Relaxed structures from a DFT study of interstitial O at the asymmetric 52.2° grain boundary (3 -4 0)/(2 -11 10) (Σ75) in bcc Mo

They can include metastable forms and reference structures, such as a clean host or a free molecule. Learned potentials proposed many of the starting structures, and made any amorphous part.

The boundary with its guests taken out again (Mo294), relaxed in r2SCAN:
294
Lattice="9.4523 0 0.004 -3.1508 15.7539 -0.0056 1.9692 -2.373 31.341" pbc="T T T"
Mo -1.575 7.877 0
Mo 1.576 7.875 -0.004
Mo 4.738 7.871 0.003
Mo 0.03 5.663 0.305
Mo 3.181 5.663 0.309
Mo 6.333 5.661 0.309
Mo 1.612 3.455 0.618
Mo 4.764 3.452 0.62
Mo 7.915 3.453 0.617
Mo 0.018 1.245 0.942
Mo 3.165 1.248 0.938
Mo 6.318 1.247 0.936
Mo -1.594 14.813 1.285
Mo 1.553 14.813 1.275
Mo 4.707 14.808 1.277
Mo -0.048 12.632 1.583
Mo 3.106 12.625 1.591
Mo 6.256 12.633 1.593
Mo -1.623 10.421 1.885
Mo 1.534 10.418 1.891
Mo 4.678 10.413 1.897
Mo -0.006 8.185 2.192
Mo 3.139 8.178 2.195
Mo 6.29 8.176 2.196
Mo 1.614 5.974 2.516
Mo 4.766 5.971 2.527
Mo 7.913 5.966 2.53
Mo 0.063 3.792 2.806
Mo 3.219 3.786 2.809
Mo 6.366 3.788 2.817
Mo 1.624 1.555 3.121
Mo 4.762 1.55 3.132
Mo 7.923 1.557 3.109
Mo -0.05 15.108 3.535
Mo 3.107 15.11 3.508
Mo 6.263 15.101 3.541
Mo 4.645 12.947 3.822
Mo -1.66 12.978 3.838
Mo 1.495 12.971 3.81
Mo -0.089 10.772 4.043
Mo 3.057 10.744 4.078
Mo 6.207 10.765 4.06
Mo 7.848 8.482 4.316
Mo 1.568 8.482 4.361
Mo 4.677 8.48 4.36
Mo 3.26 6.247 4.743
Mo 6.391 6.235 4.819
Mo 0.069 6.268 4.765
Mo 1.719 4.086 4.996
Mo 4.876 4.094 5.045
Mo 8.022 4.091 5.045
Mo 0.137 1.88 5.197
Mo 3.27 1.885 5.226
Mo 6.446 1.876 5.195
Mo 7.724 -0.358 5.772
Mo 4.548 -0.384 5.884
Mo 1.409 -0.362 5.997
Mo -0.23 13.242 6.126
Mo 2.95 13.292 6.123
Mo -1.778 11.05 6.218
Mo 1.399 11.103 6.188
Mo 6.079 13.269 6.189
Mo 6.195 8.782 6.329
Mo -0.097 8.867 6.343
Mo 4.51 11.07 6.265
Mo 3.055 8.729 6.523
Mo 1.796 6.457 6.94
Mo 0.329 4.233 7.247
Mo 4.973 6.587 7.177
Mo 5.082 1.899 7.261
Mo 8.302 1.883 7.296
Mo 6.611 4.177 7.305
Mo 3.528 4.381 7.304
Mo 8.138 6.344 7.331
Mo 2.01 2.167 7.374
Mo 7.437 8.851 8.431
Mo 0.721 8.118 8.498
Mo 4.78 9.535 8.477
Mo 2.197 10.315 8.525
Mo -0.423 11.084 8.478
Mo 1.125 13.293 8.534
Mo 6.358 11.758 8.562
Mo 3.755 12.502 8.57
Mo -1.564 13.983 8.633
Mo 5.248 14.758 8.667
Mo 5.773 -0.28 8.786
Mo 3.11 0.372 9.03
Mo 0.404 1.114 9.274
Mo 7.095 2 9.467
Mo 4.515 2.789 9.501
Mo 1.901 3.441 9.626
Mo 8.69 4.155 9.619
Mo 6.102 5.015 9.704
Mo 3.516 5.711 9.774
Mo 0.948 6.242 10.059
Mo 7.826 7.054 10.205
Mo 5.217 7.822 10.282
Mo 2.664 8.59 10.476
Mo 0.001 9.36 10.613
Mo 6.845 10.082 10.655
Mo 4.226 10.813 10.717
Mo 1.592 11.568 10.764
Mo -1.035 12.298 10.816
Mo 5.774 13.018 10.878
Mo 3.144 13.761 10.939
Mo 0.505 14.475 11.033
Mo 0.995 -0.586 11.171
Mo 7.793 0.151 11.305
Mo 5.14 0.887 11.415
Mo 2.521 1.613 11.527
Mo 9.321 2.345 11.672
Mo 6.691 3.114 11.78
Mo 4.078 3.853 11.857
Mo 1.455 4.553 11.984
Mo 8.282 5.29 12.102
Mo 5.673 6.043 12.211
Mo 3.074 6.764 12.315
Mo 0.47 7.513 12.469
Mo 7.304 8.259 12.578
Mo 4.712 9.012 12.698
Mo 2.102 9.749 12.794
Mo -0.528 10.506 12.892
Mo 6.296 11.24 12.969
Mo 3.665 11.977 13.051
Mo 1.035 12.701 13.136
Mo -1.606 13.431 13.225
Mo 5.207 14.161 13.324
Mo 5.715 -0.874 13.418
Mo 3.075 -0.152 13.527
Mo 9.895 0.584 13.64
Mo 7.246 1.313 13.749
Mo 4.616 2.043 13.851
Mo 1.997 2.781 13.962
Mo 8.82 3.516 14.072
Mo 6.196 4.256 14.182
Mo 3.585 4.991 14.295
Mo 0.971 5.729 14.409
Mo 7.807 6.47 14.521
Mo 5.192 7.208 14.63
Mo 2.584 7.951 14.747
Mo -0.03 8.701 14.863
Mo 6.804 9.44 14.971
Mo 4.183 10.175 15.075
Mo 1.561 10.918 15.178
Mo -1.07 11.652 15.275
Mo 5.748 12.38 15.371
Mo 3.115 13.108 15.471
Mo 0.479 13.842 15.567
Mo -2.16 14.563 15.664
Mo 7.805 -0.47 15.772
Mo 5.169 0.264 15.868
Mo 2.536 0.993 15.968
Mo 9.354 1.721 16.064
Mo 6.723 2.455 16.162
Mo 4.101 3.197 16.264
Mo 1.48 3.932 16.368
Mo 8.314 4.671 16.476
Mo 5.7 5.421 16.592
Mo 3.092 6.164 16.709
Mo 0.477 6.902 16.818
Mo 7.313 7.643 16.931
Mo 4.699 8.381 17.045
Mo 2.088 9.116 17.157
Mo -0.536 9.857 17.267
Mo 6.287 10.591 17.378
Mo 3.668 11.33 17.489
Mo 1.038 12.059 17.59
Mo -1.611 12.789 17.7
Mo 5.209 13.524 17.812
Mo 2.569 14.246 17.921
Mo 3.077 -0.788 18.015
Mo 9.89 -0.058 18.115
Mo 7.249 0.671 18.204
Mo 4.619 1.395 18.289
Mo 1.988 2.132 18.371
Mo 8.812 2.866 18.448
Mo 6.182 3.623 18.546
Mo 3.572 4.361 18.641
Mo 0.98 5.114 18.762
Mo 7.814 5.859 18.871
Mo 5.21 6.609 19.024
Mo 2.611 7.329 19.129
Mo 0.002 8.083 19.237
Mo 6.829 8.819 19.356
Mo 4.206 9.519 19.483
Mo 1.593 10.258 19.56
Mo -1.037 11.027 19.668
Mo 5.763 11.759 19.812
Mo 3.144 12.486 19.925
Mo 0.491 13.221 20.035
Mo 7.289 13.959 20.168
Mo 7.779 -1.103 20.306
Mo 5.14 -0.388 20.4
Mo 2.51 0.354 20.462
Mo 9.319 1.074 20.524
Mo 6.692 1.805 20.576
Mo 4.058 2.559 20.622
Mo 1.439 3.29 20.685
Mo 8.283 4.012 20.727
Mo 5.62 4.782 20.863
Mo 3.067 5.55 21.058
Mo 0.458 6.318 21.134
Mo 7.336 7.13 21.28
Mo 4.768 7.661 21.566
Mo 2.182 8.357 21.635
Mo -0.406 9.218 21.721
Mo 6.383 9.932 21.713
Mo 3.769 10.583 21.838
Mo 1.189 11.373 21.873
Mo 7.88 12.259 22.066
Mo 5.174 13 22.31
Mo 2.511 13.652 22.553
Mo 3.036 -1.386 22.672
Mo 9.848 -0.611 22.707
Mo 7.159 0.08 22.806
Mo 4.529 0.87 22.769
Mo 1.926 1.615 22.778
Mo 6.087 3.057 22.814
Mo 7.563 5.254 22.841
Mo 8.707 2.288 22.862
Mo 3.504 3.838 22.862
Mo 0.847 4.521 22.908
Mo 0.146 7.029 24.008
Mo 4.755 8.991 24.036
Mo 1.672 9.195 24.035
Mo 6.274 11.205 23.965
Mo -0.018 11.489 24.043
Mo 7.955 9.139 24.092
Mo 3.202 11.473 24.078
Mo 3.311 6.786 24.163
Mo 6.487 6.915 24.4
Mo 5.229 4.643 24.816
Mo 8.381 4.506 24.996
Mo 2.089 4.591 25.01
Mo 3.774 2.303 25.075
Mo 10.062 2.322 25.122
Mo 2.205 0.103 25.151
Mo 5.334 0.08 25.216
Mo 8.514 0.13 25.213
Mo 6.885 2.269 25.152
Mo 6.875 13.734 25.342
Mo 3.736 13.756 25.455
Mo 0.56 13.731 25.567
Mo 1.838 11.496 26.145
Mo 5.014 11.487 26.114
Mo 8.147 11.492 26.143
Mo 0.262 9.282 26.295
Mo 3.408 9.279 26.295
Mo 6.565 9.287 26.344
Mo 1.893 7.137 26.521
Mo 5.024 7.125 26.596
Mo 8.215 7.105 26.574
Mo 0.435 4.89 27.024
Mo 3.606 4.893 26.98
Mo 6.716 4.89 26.978
Mo 2.077 2.607 27.279
Mo 5.226 2.629 27.261
Mo 8.373 2.6 27.296
Mo 3.639 0.426 27.518
Mo 6.788 0.402 27.529
Mo 9.944 0.395 27.501
Mo 2.021 -1.729 27.799
Mo 5.177 -1.737 27.831
Mo 8.334 -1.736 27.804
Mo 0.361 11.816 28.23
Mo 3.522 11.822 28.208
Mo 6.66 11.817 28.218
Mo 1.918 9.584 28.523
Mo 5.065 9.587 28.531
Mo 8.221 9.58 28.533
Mo 0.371 7.406 28.809
Mo 3.518 7.401 28.812
Mo 6.67 7.398 28.824
Mo 1.994 5.196 29.144
Mo 5.145 5.194 29.144
Mo 8.29 5.187 29.148
Mo 3.606 2.959 29.443
Mo 6.75 2.954 29.449
Mo 9.907 2.952 29.454
Mo 2.028 0.739 29.747
Mo 5.178 0.747 29.748
Mo 8.332 0.74 29.757
Mo 3.577 -1.436 30.063
Mo 6.731 -1.44 30.065
Mo 9.878 -1.44 30.055
Mo 1.966 12.126 30.403
Mo 5.119 12.125 30.401
Mo 8.266 12.128 30.397
Mo 0.369 9.92 30.722
Mo 3.52 9.92 30.72
Mo 6.672 9.918 30.722
Mo 1.951 7.711 31.03
Mo 5.103 7.71 31.03
Mo 8.254 7.71 31.034
